Relaxed crystal structures

Ca7Sn3N2 (Cmmm), relaxed in r2SCAN:
{"group": "Cmmm", "cell": {"a": 4.848, "b": 24.102, "c": 4.939}, "sites": [["Ca", "2a", 0, 0, 0], ["Ca", "4i", 0, 0.1976, 0], ["Ca", "4i", 0, 0.4026, 0], ["Ca", "4j", 0, 0.0945, 0.5], ["Sn", "2c", 0.5, 0, 0.5], ["Sn", "4j", 0, 0.2911, 0.5], ["N", "4i", 0, 0.1035, 0]]}

La7Sn3N2 (Cmmm), relaxed in r2SCAN:
{"group": "Cmmm", "cell": {"a": 5.158, "b": 25.805, "c": 4.977}, "sites": [["La", "2a", 0, 0, 0], ["La", "4i", 0, 0.201, 0], ["La", "4i", 0, 0.3988, 0], ["La", "4j", 0, 0.0958, 0.5], ["Sn", "2c", 0.5, 0, 0.5], ["Sn", "4j", 0, 0.31, 0.5], ["N", "4i", 0, 0.1034, 0]]}

La7Sn3N2 (Cmmm), relaxed in PBEsol:
{"group": "Cmmm", "cell": {"a": 5.079, "b": 25.254, "c": 4.925}, "sites": [["La", "2a", 0, 0, 0], ["La", "4i", 0, 0.2017, 0], ["La", "4i", 0, 0.3984, 0], ["La", "4j", 0, 0.0957, 0.5], ["Sn", "2c", 0.5, 0, 0.5], ["Sn", "4j", 0, 0.308, 0.5], ["N", "4i", 0, 0.1036, 0]]}

Sr7Tl3N2 (Cmmm), relaxed in r2SCAN:
{"group": "Cmmm", "cell": {"a": 5.277, "b": 26.309, "c": 5.167}, "sites": [["Sr", "2a", 0, 0, 0], ["Sr", "4i", 0, 0.198, 0], ["Sr", "4i", 0, 0.3985, 0], ["Sr", "4j", 0, 0.099, 0.5], ["Tl", "2c", 0.5, 0, 0.5], ["Tl", "4j", 0, 0.2921, 0.5], ["N", "4i", 0, 0.1039, 0]]}

Ca7In3N2 (Cmmm), relaxed in r2SCAN:
{"group": "Cmmm", "cell": {"a": 4.895, "b": 24.674, "c": 4.883}, "sites": [["Ca", "2a", 0, 0, 0], ["Ca", "4i", 0, 0.1964, 0], ["Ca", "4i", 0, 0.3991, 0], ["Ca", "4j", 0, 0.0996, 0.5], ["In", "2c", 0.5, 0, 0.5], ["In", "4j", 0, 0.2895, 0.5], ["N", "4i", 0, 0.1026, 0]]}

Ca7Ga3N2 (Cmmm), relaxed in r2SCAN:
{"group": "Cmmm", "cell": {"a": 4.761, "b": 24.091, "c": 4.824}, "sites": [["Ca", "2a", 0, 0, 0], ["Ca", "4i", 0, 0.1993, 0], ["Ca", "4i", 0, 0.3989, 0], ["Ca", "4j", 0, 0.1001, 0.5], ["Ga", "2c", 0.5, 0, 0.5], ["Ga", "4j", 0, 0.2843, 0.5], ["N", "4i", 0, 0.1036, 0]]}

Ca7Pb3N2 (Cmmm), relaxed in r2SCAN:
{"group": "Cmmm", "cell": {"a": 4.899, "b": 24.158, "c": 4.967}, "sites": [["Ca", "2a", 0, 0, 0], ["Ca", "4i", 0, 0.1973, 0], ["Ca", "4i", 0, 0.4027, 0], ["Ca", "4j", 0, 0.0944, 0.5], ["Pb", "2c", 0.5, 0, 0.5], ["Pb", "4j", 0, 0.2942, 0.5], ["N", "4i", 0, 0.1031, 0]]}
